Relaxed crystal structures

Ra2H3Br (P-3m1), relaxed in r2SCAN:
{"group": "P-3m1", "cell": {"a": 4.614, "c": 7.855}, "sites": [["Ra", "2d", "1/3", "2/3", 0.1982], ["H", "1a", 0, 0, 0], ["H", "2d", "1/3", "2/3", 0.8486], ["Br", "1b", 0, 0, 0.5]]}

CaHBr (P4/nmm), relaxed in r2SCAN:
{"group": "P4/nmm", "origin": 2, "cell": {"a": 3.833, "c": 8.238}, "sites": [["Ca", "2c", 0.25, 0.25, 0.1572], ["H", "2a", 0.75, 0.25, 0], ["Br", "2c", 0.25, 0.25, 0.6801]]}

CsHBr2 (R-3m), relaxed in r2SCAN:
{"group": "R-3m", "cell": {"a": 6.726, "c": 10.668}, "sites": [["Cs", "3a", 0, 0, 0], ["H", "3b", 0, 0, 0.5], ["Br", "6c", 0, 0, 0.3406]]}

CsHBr2 (C2/m), relaxed in r2SCAN:
{"group": "C2/m", "cell": {"a": 6.635, "b": 6.675, "c": 6.512, "beta": 114.56}, "sites": [["Cs", "2a", 0, 0, 0], ["H", "2d", 0.5, 0, 0.5], ["Br", "4i", 0.6154, 0, 0.311]]}

CsHBr2 (P4/mmm), relaxed in PBEsol:
{"group": "P4/mmm", "cell": {"a": 4.607, "c": 6.91}, "sites": [["Cs", "1a", 0, 0, 0], ["H", "1d", 0.5, 0.5, 0.5], ["Br", "2h", 0.5, 0.5, 0.2534]]}

CsHBr2 (P4/mmm), relaxed in r2SCAN:
{"group": "P4/mmm", "cell": {"a": 4.668, "c": 7.014}, "sites": [["Cs", "1a", 0, 0, 0], ["H", "1d", 0.5, 0.5, 0.5], ["Br", "2h", 0.5, 0.5, 0.2576]]}

CsHBr4 (C2/m), relaxed in r2SCAN:
{"group": "C2/m", "cell": {"a": 9.064, "b": 6.855, "c": 7.381, "beta": 60.98}, "sites": [["Cs", "2a", 0, 0, 0], ["H", "2b", 0.5, 0, 0], ["Br", "4i", 0.5341, 0, 0.2071], ["Br", "4i", 0.1507, 0, 0.4222]]}

CsHBr4 (Cm), relaxed in r2SCAN:
{"group": "Cm", "cell": {"a": 9.153, "b": 6.883, "c": 7.363, "beta": 60.67}, "sites": [["Cs", "2a", 0.01, 0, 0.02], ["H", "2a", 0.5142, 0, 0.9745], ["Br", "2a", 0.5523, 0, 0.2119], ["Br", "2a", 0.2006, 0, 0.4179], ["Br", "2a", 0.8974, 0, 0.5786], ["Br", "2a", 0.4809, 0, 0.789]]}

KHBr4 (Cm), relaxed in r2SCAN:
{"group": "Cm", "cell": {"a": 8.595, "b": 6.547, "c": 7.222, "beta": 62.64}, "sites": [["K", "2a", 0, 0, 0], ["H", "2a", 0.5019, 0, 0.942], ["Br", "2a", 0.5656, 0, 0.1574], ["Br", "2a", 0.1848, 0, 0.3829], ["Br", "2a", 0.8727, 0, 0.5272], ["Br", "2a", 0.447, 0, 0.763]]}

FrHBr2 (C2/m), relaxed in r2SCAN:
{"group": "C2/m", "cell": {"a": 6.77, "b": 6.851, "c": 6.49, "beta": 114.98}, "sites": [["Fr", "2a", 0, 0, 0], ["H", "2d", 0.5, 0, 0.5], ["Br", "4i", 0.62, 0, 0.317]]}

FrHBr2 (C2/m), relaxed in PBEsol:
{"group": "C2/m", "cell": {"a": 6.715, "b": 6.703, "c": 6.439, "beta": 115.44}, "sites": [["Fr", "2a", 0, 0, 0], ["H", "2d", 0.5, 0, 0.5], ["Br", "4i", 0.6155, 0, 0.3111]]}
